Relaxed structures: amorphous Ta66Hf28Si6 oxide

A learned potential made each cell by melting and quenching, and DFT then relaxed it at 0 K.

A cell of the glass, with its volume free (Hf8O70Si2Ta20), relaxed in r2SCAN+rVV10:
100
Lattice="11.1277 0 0 0 11.1277 0 0 0 11.1277" pbc="T T T"
O 9.899 10.03 0.038
Ta 8.331 11.012 0.039
O 1.004 3.117 0.21
O 2.8 6.069 0.185
Ta 1.937 1.29 0.336
O 5.53 5.181 0.319
O 9.036 1.733 0.361
Ta 1.094 4.932 0.595
O 2.238 10.568 0.688
O 4.34 8.651 0.792
O 8.394 5.786 1.032
O 6.669 10.241 1.026
Hf 0.388 9.84 1.232
O 0.201 0.772 1.493
Ta 4.221 5.312 1.569
O 10.965 5.642 1.732
O 1.952 8.28 1.779
O 8.782 11.008 2.028
O 2.526 1.906 2.059
O 2.41 4.545 2.079
Ta 9.742 1.663 2.232
O 9.842 3.485 2.334
O 4.517 6.756 2.625
O 4.685 3.731 2.661
Ta 9.131 5.343 2.678
O 7.759 1.819 2.933
Ta 3.552 8.626 2.868
O 10.843 9.183 2.955
O 7.415 4.471 3.101
Hf 7.008 10.909 3.073
O 5.345 1.197 3.251
O 3.088 10.341 3.303
Ta 6.337 2.969 3.495
O 8.966 7.048 3.52
O 5.422 9.407 3.526
Ta 2.713 3.068 3.57
O 8.04 9.374 3.983
O 10.263 1.234 4.052
O 1.12 3.688 4.303
Ta 9.882 8.567 4.366
O 2.893 7.92 4.462
O 9.814 4.929 4.6
O 2.678 1.502 4.723
Hf 4.413 11.029 4.728
O 3.718 4.07 4.963
O 6.573 0.118 5.13
Hf 6.574 8.61 5.248
O 6.587 2.956 5.316
O 11.109 7.436 5.251
O 10.254 10.088 5.513
Ta 11.087 4.444 5.766
Ta 10.251 0.832 5.878
O 6.019 6.81 5.999
Hf 1.813 7.649 6.102
O 4.599 1.377 6.157
O 1.821 5.534 6.16
O 5.108 9.486 6.166
O 2.927 10.466 6.174
O 10.446 2.785 6.253
Si 3.048 4.433 6.394
O 8.528 0.673 6.646
O 7.925 8.769 6.641
Ta 2.554 1.181 6.722
Ta 6.477 1.582 6.734
O 0.713 0.684 6.966
O 2.299 3.117 6.998
O 3.516 7.662 7.285
O 4.113 5.051 7.43
O 1.122 8.951 7.401
O 10.648 5.309 7.46
Ta 5.17 6.611 7.628
O 6.238 0.035 7.939
O 7.725 2.66 7.873
Hf 4.094 9.706 7.942
Hf 8.204 10.185 7.978
O 5.35 2.458 8.205
O 3.426 0.589 8.317
O 10.021 9.603 8.472
O 6.37 5.833 8.832
O 5.304 8.222 8.921
Si 10.319 5.13 9.032
Ta 0.641 9.779 9.05
O 8.885 0.62 9.324
O 10.032 3.532 9.299
O 2.659 9.169 9.32
O 8.99 5.938 9.495
Ta 5.036 1.239 9.561
Ta 8.474 2.508 9.564
O 0.967 0.375 9.822
O 7.529 9.687 9.848
O 4.825 10.445 9.893
O 0.451 5.545 9.998
O 6.709 1.281 10.445
O 7.489 3.778 10.547
Ta 7.361 5.667 10.512
O 0.667 8.602 10.638
O 3.611 1.851 10.694
Ta 5.903 9.033 10.766
Hf 2.622 8.114 10.994
O 6.742 7.434 11.092

A cell of the glass, with its volume free (Hf9O72Si2Ta20), relaxed in r2SCAN+rVV10:
103
Lattice="11.1026 0 0 0 11.1026 0 0 0 11.1026" pbc="T T T"
O 8.53 8.583 0.005
O 0.77 4.195 0.284
O 5.642 10.847 0.312
Ta 5.992 3.345 0.452
O 5.585 7.919 0.526
O 6.736 5.141 0.598
Ta 6.845 9.491 0.568
Ta 8.522 1.656 0.673
Hf 0.921 6.164 0.785
O 11.075 9.634 0.807
O 9.98 6.149 0.866
O 9.14 3.652 1.439
O 8.317 10.817 1.427
O 4.408 2.937 1.584
O 4.441 5.973 1.551
O 6.926 2.137 1.659
Ta 2.258 9.434 1.779
O 3.216 0.06 1.861
O 1.434 2.159 1.952
Hf 11.007 3.416 2.032
O 1.639 7.56 2.187
Ta 3.16 1.821 2.398
O 6.859 8.573 2.429
Hf 10.088 10.375 2.382
O 9.921 1.424 2.536
Ta 5.13 7.444 2.46
O 3.92 8.875 2.523
O 0.906 5.141 2.688
O 9.35 8.637 3.02
O 1.052 10.22 3.079
O 3.8 6.735 3.858
O 6.234 6.838 4.043
O 10.227 3.5 4.094
Hf 1.788 6.412 4.072
Ta 8.022 8.012 4.137
O 3.072 2.163 4.214
O 8.782 6.056 4.309
O 10.203 10.825 4.427
Ta 9.665 1.616 4.592
O 7.902 1.251 4.781
O 4.917 4.11 4.868
O 1.272 8.065 4.95
O 7.08 9.387 4.99
Hf 0.869 9.94 5.151
O 5.297 1.095 5.426
Ta 9.672 4.904 5.41
Ta 4.925 6.011 5.362
O 0.365 5.48 5.559
O 9.368 8.249 5.648
Ta 4.273 2.568 5.749
O 2.864 5.462 5.677
O 2.466 10.933 5.845
Hf 6.886 11.095 6.046
O 10.621 1.491 6.173
O 8.71 3.39 6.247
O 6.536 5.564 6.325
O 4.663 7.454 6.549
O 2.737 2.283 6.999
O 9.22 6.047 7.065
O 0.37 10.308 7.075
O 8.648 10.643 7.069
Si 9.13 7.758 7.154
Ta 1.745 5.306 7.291
O 5.03 3.167 7.424
O 7.514 7.798 7.486
O 5.683 10.312 7.51
O 7.077 1.474 7.625
Ta 2.266 0.422 7.65
Si 8.164 2.682 7.676
Ta 10.134 0.322 7.834
O 0.552 4.058 8.023
O 1.569 7.017 7.986
Ta 7.353 5.738 8.062
Hf 5.631 8.392 8.071
O 3.183 4.755 8.278
O 9.499 2.123 8.435
O 7.468 3.926 8.399
O 9.945 8.279 8.413
O 2.363 9.741 8.472
O 0.789 1.25 8.599
O 3.878 0.85 8.702
O 5.814 6.356 8.912
Ta 3.905 2.972 8.983
Hf 6.045 0.313 9.357
O 4.109 7.946 9.354
Ta 2.236 8.153 9.456
O 10.16 10.608 9.573
Ta 0.261 3.005 9.723
O 8.275 6.254 9.681
O 6.535 9.378 9.678
O 2.224 2.837 9.861
O 9.935 4.296 9.866
O 5.383 2.123 10.108
O 7.803 0.695 10.271
O 4.632 4.308 10.319
Ta 10.129 8.899 10.299
O 0.482 7.618 10.364
O 7.752 3.145 10.662
Hf 4.632 6.302 10.654
O 2.607 6.456 10.68
O 10.421 1.942 11.07
Ta 8.712 5.041 11.09
O 2.446 9.26 11.059

A cell of the glass, with its volume free (Hf8O70Si2Ta20), relaxed in r2SCAN+rVV10:
100
Lattice="11.3289 0 0 0 11.3289 0 0 0 11.3289" pbc="T T T"
O 6.426 2.622 0.006
Ta 7.085 0.611 0.051
Si 1.861 2.753 0.139
O 8.524 7.947 0.119
O 4.43 4.931 0.642
O 8.587 1.453 0.788
O 6.603 6.556 0.895
Ta 2.49 5.877 0.961
Hf 8.178 3.362 1.099
O 1.921 1.612 1.247
O 1.821 4.088 1.165
O 6.101 0.02 1.445
O 0.999 6.741 1.644
Ta 7.976 7.638 1.916
Ta 5.482 5.692 2.076
O 3.729 6.774 2.242
O 6.559 4.051 2.259
O 8.768 6.016 2.516
O 9.78 8.323 2.566
O 7.535 9.374 2.612
O 4.017 3.152 2.741
O 1.66 9.127 2.75
O 9.297 3.559 2.761
O 4.7 9.454 2.8
Hf 2.113 2.515 2.998
O 6.426 7.136 3.239
O 10.889 11.175 3.178
Hf 0.213 7.592 3.329
Ta 3.356 8.422 3.481
Ta 6.202 10.739 3.514
O 2.419 0.675 3.683
O 5.65 1.241 3.671
Ta 5.501 3.067 3.837
Hf 9.331 9.945 3.782
O 7.924 0.038 3.977
O 5.188 5.178 4.048
Ta 1.129 10.681 4.047
O 0.374 2.352 4.072
O 2.059 4.349 4.113
Ta 9.18 4.909 4.065
O 10.885 5.824 4.336
O 1.879 7.042 4.414
O 11.17 9.141 4.633
O 7.366 3.471 4.703
O 2.828 9.632 4.887
O 4.411 7.64 4.968
O 7.919 6.026 5.072
Ta 6.062 6.523 5.147
O 5.56 10.228 5.206
O 8.383 8.991 5.298
O 4.713 3.078 5.535
Ta 1.451 5.419 5.458
O 9.718 3.741 5.578
O 0.713 0.27 5.791
Ta 11.109 2.251 5.803
O 9.342 1.348 5.977
Ta 8.103 2.699 6.272
O 0.694 3.83 6.422
Hf 4.094 9.171 6.484
O 6.687 1.502 6.612
O 2.957 5.349 6.648
O 5.664 5.39 6.68
O 9.91 7.605 6.74
O 6.257 7.913 6.656
Ta 8.198 8.363 7.04
Ta 4.271 3.866 7.199
O 0.928 6.725 7.156
O 2.369 9.849 7.279
O 2.904 2.663 7.427
O 7.742 10.199 7.606
O 0.004 1.629 7.681
Ta 1.027 11.009 7.726
Ta 6.365 0.075 7.815
O 4.805 10.496 7.811
O 7.791 6.488 7.937
O 3.927 7.596 7.903
O 8.416 3.609 7.95
O 11.138 9.71 8.262
Ta 10.92 7.716 8.368
O 5.375 3.017 8.47
Hf 5.745 6.689 8.457
Ta 2.372 6.345 8.573
Hf 1.363 2.687 8.72
O 1.555 4.733 8.909
O 4.196 5.23 8.884
O 1.861 0.659 9.044
O 9.059 8.534 8.98
O 10.096 6.086 9.113
Ta 8.484 5.08 9.158
O 1.194 7.695 9.352
O 6.439 0.743 9.52
O 6.545 8.231 9.554
O 6.588 5.204 9.727
Si 7.948 8.779 10.175
Hf 5.05 3.751 10.305
O 0.562 2.732 10.546
O 3.159 2.92 10.458
O 2.761 6.472 10.622
O 7.864 10.301 10.731
O 8.84 4.359 10.887

A cell of the glass, with its volume free (Hf9O70SiTa20), relaxed in r2SCAN+rVV10:
100
Lattice="11.3005 0 0 0 11.3005 0 0 0 11.3005" pbc="T T T"
O 10.395 1.924 0.138
O 4.083 4.385 0.074
Ta 8.441 8.123 0.24
O 0.878 9.798 0.32
O 4.278 7.203 0.697
Hf 4.949 9.384 0.656
Hf 5.97 1.246 0.781
O 6.731 8.428 0.813
O 8.833 6.229 0.907
O 7.965 1.048 1.006
Hf 7.483 4.462 1.15
Si 10.469 6.49 1.164
O 6.173 3.076 1.357
O 10.283 8.125 1.375
O 10.68 11.259 1.621
O 2.792 2.515 1.764
O 5.013 11.221 1.881
Ta 9.487 1.506 1.975
O 8.985 3.433 2.216
O 11.061 5.479 2.191
O 3.686 9.253 2.22
Ta 0.491 9.494 2.245
Hf 3.472 7.173 2.639
O 1.566 8.021 2.605
O 0.002 2.341 2.841
O 1.738 11.104 2.815
O 6.715 5.209 2.911
O 2.796 5.306 2.873
Ta 1.867 1.806 3.138
O 5.27 7.616 3.523
O 7.763 9.14 3.534
Ta 3.906 10.747 3.524
O 8.98 0.679 3.59
Hf 10.42 4.236 3.634
O 10.586 9.563 3.644
O 3.538 1.196 4.003
O 8.943 5.306 4.387
O 1.963 3.173 4.486
O 5.454 10.322 4.46
Ta 2.167 5.056 4.651
Ta 7.106 5.171 4.718
O 0.415 5.431 4.704
Ta 6.391 8.612 4.693
Hf 9.027 10.279 4.697
O 3.163 6.854 4.773
O 2.888 9.848 4.933
O 10.164 2.992 5.242
O 7.442 3.396 5.49
O 5.245 4.884 5.587
O 7.043 6.899 5.598
O 1.116 7.957 5.89
Ta 3.039 8.336 5.959
O 7.672 9.282 6.061
O 10.516 10.026 6.146
O 8.67 0.5 6.265
Ta 8.857 2.418 6.353
O 4.935 8.485 6.441
O 2.609 5.001 6.599
O 4.281 2.514 6.869
Ta 4.282 4.33 7.046
O 9.567 7.517 7.036
Ta 11.287 8.164 7.332
O 10.369 1.741 7.57
Hf 7.73 7.845 7.618
Ta 10.154 11.062 7.703
O 2.807 8.606 7.846
O 8.573 3.421 8.02
O 7.422 5.841 8.054
O 4.41 11.076 8.167
O 0.238 9.746 8.322
O 8.9 9.779 8.333
O 0.52 6.722 8.4
Ta 4.484 9.215 8.593
O 6.505 9.444 8.567
Hf 4.495 1.663 8.716
O 5.052 4.912 8.694
O 6.216 2.671 8.846
O 11.117 4.001 9.119
Ta 7.106 4.346 9.131
O 8.321 0.902 9.209
O 2.939 2.874 9.164
O 5.089 7.474 9.308
O 10.855 0.472 9.465
Hf 9.842 2.515 9.511
O 2.734 5.952 9.728
Ta 7.715 10.549 9.706
Ta 0.867 5.405 9.778
O 8.228 7.731 9.787
O 3.87 9.564 10.349
Ta 4.508 6.028 10.437
O 8.374 3.724 10.54
O 4.503 1.662 10.782
O 6.452 5.347 10.788
O 6.198 10.813 10.863
O 11.178 6.397 11.009
O 1.825 1.187 11.113
Ta 2.865 2.966 11.096
O 8.896 9.955 11.094
Ta 0.283 0.24 11.173
O 1.406 4.128 11.173

A cell of the glass, with its volume free (Hf8O70Si2Ta20), relaxed in r2SCAN+rVV10:
100
Lattice="10.8364 0 0 0 10.8364 0 0 0 10.8364" pbc="T T T"
O 4.308 3.929 0.092
O 6.516 2.93 0.167
O 7.928 4.895 0.241
O 8.133 9.651 0.235
Si 0.522 2.533 0.334
O 10.123 3.597 0.648
O 5.861 6.271 0.7
O 3.128 7.347 0.669
O 3.544 1.19 0.826
Ta 9.746 8.442 0.955
O 5.49 8.857 1.216
O 0.966 1.528 1.549
O 10.189 6.399 1.524
Hf 8.068 3.178 1.62
O 8.093 7.579 1.606
O 2.37 5.35 2.038
O 0.706 8.426 2.084
O 9.089 1.558 2.213
Ta 6.5 7.078 2.388
Ta 2.547 1.406 2.628
O 9.459 9.581 2.563
Hf 2.664 7.243 2.693
Ta 5.448 10.007 2.778
O 3.51 2.985 2.85
O 6.597 3.025 2.882
O 8.838 4.496 2.873
O 7.01 0.267 3.031
O 4.536 0.85 3.003
O 4.681 6.718 3.024
O 3.703 9.1 3.094
Ta 8.896 0.289 3.559
O 6.54 8.657 3.643
Si 0.108 8.798 3.61
O 6.966 6.05 3.878
Hf 2.43 4.324 3.975
O 0.543 5.111 4.016
Ta 9.676 5.705 4.017
O 2.342 0.157 4.114
O 1.433 2.418 4.083
Hf 5.373 2.364 4.144
O 9.937 7.603 4.112
O 1.621 8.381 4.296
O 10.716 10.249 4.37
O 4.707 4.296 4.453
O 3.024 6.235 4.67
O 9.535 1.431 5.041
Ta 5.211 6.048 5.028
O 5.037 10.347 5.004
Ta 3.198 9.338 5.067
O 8.041 10.091 5.202
O 4.773 8.053 5.338
Hf 0.813 0.967 5.476
O 6.791 1.796 5.569
O 9.124 5.32 5.765
Ta 6.451 9.104 5.759
O 2.494 4.189 6.012
O 6.902 7.276 6.221
O 6.762 4.651 6.255
O 4.544 2.486 6.39
O 2.318 10.411 6.477
O 2.791 8.113 6.582
Hf 8.445 0.654 6.742
O 4.596 5.853 6.782
Hf 2.617 6.045 6.929
O 0.57 6.187 6.853
O 1.487 2.081 7.018
O 10.437 0.398 7.143
Ta 6.372 3.042 7.06
Ta 8.141 6.016 7.271
O 6.674 10.075 7.385
Ta 2.994 2.972 7.503
O 9.137 7.569 7.511
O 7.919 2.286 7.804
Ta 2.285 9.166 8.162
O 0.334 8.906 8.253
Ta 0.003 6.928 8.432
O 2.681 4.562 8.512
O 9.464 5.36 8.666
O 6.918 5.569 8.724
O 2.038 7.221 8.713
O 8.717 10.629 8.702
O 5.506 3.385 8.756
O 3.557 1.815 8.965
O 1.769 10.795 9.022
Ta 10.718 10.825 9.116
O 3.82 9.038 9.296
O 6.341 8.277 9.502
O 4.448 6.075 9.627
Ta 7.127 9.989 9.6
O 10.709 1.677 9.951
O 0.705 5.665 10.016
O 5.902 0.5 10.097
O 9.61 7.383 10.143
Ta 6.088 4.768 10.215
Ta 4.673 2.014 10.441
Ta 4.702 7.773 10.432
Hf 2.661 5.212 10.677
O 10.615 9.77 10.696
O 1.795 3.417 10.833
Ta 9.777 5.452 10.81

A cell of the glass, with its volume free (Hf9O72Si2Ta20), relaxed in r2SCAN+rVV10:
103
Lattice="11.3126 0 0 0 11.3126 0 0 0 11.3126" pbc="T T T"
Ta 8.96 6.813 0.076
O 8.499 2.866 0.249
O 7.096 7.106 0.247
O 2.504 9.313 0.241
O 1.528 6.773 0.395
O 5.569 4.919 0.617
O 10.78 10.172 0.559
Ta 4.737 0.716 0.785
Ta 8.022 1.145 0.798
Ta 1.403 4.884 0.832
O 4.688 7.755 0.763
O 4.415 2.582 0.929
O 7.988 10.29 1.033
Ta 2.825 7.845 1.238
Hf 6.437 8.988 1.447
O 9.484 7.962 1.606
O 8.609 5.361 1.708
O 1.64 3.152 1.75
O 3.089 0.508 1.9
O 9.45 0.71 2.031
Ta 9.616 9.846 1.979
O 5.268 10.525 1.993
O 6.588 1.371 2.094
O 11.238 5.2 2.113
O 2.974 5.614 2.163
Hf 6.648 5.603 2.22
Ta 2.314 1.861 2.883
O 6.448 7.46 2.873
O 2.349 8.245 3.017
Ta 9.749 4.803 3.274
O 7.395 9.726 3.291
O 9.826 2.996 3.449
O 5.444 4.674 3.476
O 10.373 10.287 3.628
Ta 3.572 4.749 3.705
Hf 6.393 0.162 3.805
O 0.865 1.215 3.809
O 3.645 2.764 3.815
Hf 10.203 0.977 4.008
O 7.932 5.325 4.101
O 8.181 0.771 4.4
O 1.818 4.411 4.54
O 4.545 8.726 4.557
Hf 6.622 8.507 4.827
O 10.508 5.431 4.894
O 3.699 6.222 4.887
Ta 2.888 8.08 4.897
O 3.508 0.076 5.378
O 6.094 1.541 5.393
O 1.205 7.029 5.432
O 6.134 10.365 5.516
Ta 0.767 5.107 5.935
O 6.074 6.794 5.857
O 1.723 9.469 5.85
Ta 7.337 5.255 6.044
O 8.182 8.451 5.968
O 9.861 1.309 6.068
O 8.128 3.46 6.115
Ta 7.912 1.654 6.202
Si 2.28 10.944 6.321
O 1.089 0.686 6.446
O 0.117 3.453 6.512
Hf 5.001 0.373 6.78
O 5.811 4.562 6.896
O 3.203 7.711 6.898
O 2.935 4.741 7.136
Hf 4.453 6.087 7.081
O 8.494 5.993 7.246
Ta 1.042 7.863 7.332
O 10.632 8.454 7.303
O 4.13 2.004 7.407
Ta 0.027 1.831 7.549
O 0.677 6.057 7.695
O 7.304 1.026 7.844
Hf 8.72 8.003 7.798
O 3.018 10.77 7.791
O 5.536 10.627 8.393
Hf 3.277 3.287 8.478
O 8.303 9.837 8.526
O 10.66 0.318 8.558
O 1.469 2.397 8.627
O 9.897 2.888 8.653
O 6.806 7.605 8.701
O 1.547 8.749 8.931
O 4.61 6.147 9.109
Ta 7.063 10.822 9.412
O 4.179 8.7 9.555
Ta 2.809 10.029 9.634
O 4.821 3.336 9.762
O 9.405 7.788 9.945
Ta 5.553 7.514 10.019
O 1.372 11.194 10.182
Ta 10.861 0.184 10.425
O 8.783 0.378 10.425
Ta 9.937 3.483 10.373
O 9.099 5.187 10.4
O 3.933 0.102 10.577
O 0.266 4.399 10.742
O 6.389 9.413 10.664
O 6.4 0.786 10.959
O 10.932 1.891 11.111
O 2.977 4.441 11.057
Si 4.526 3.895 11.236
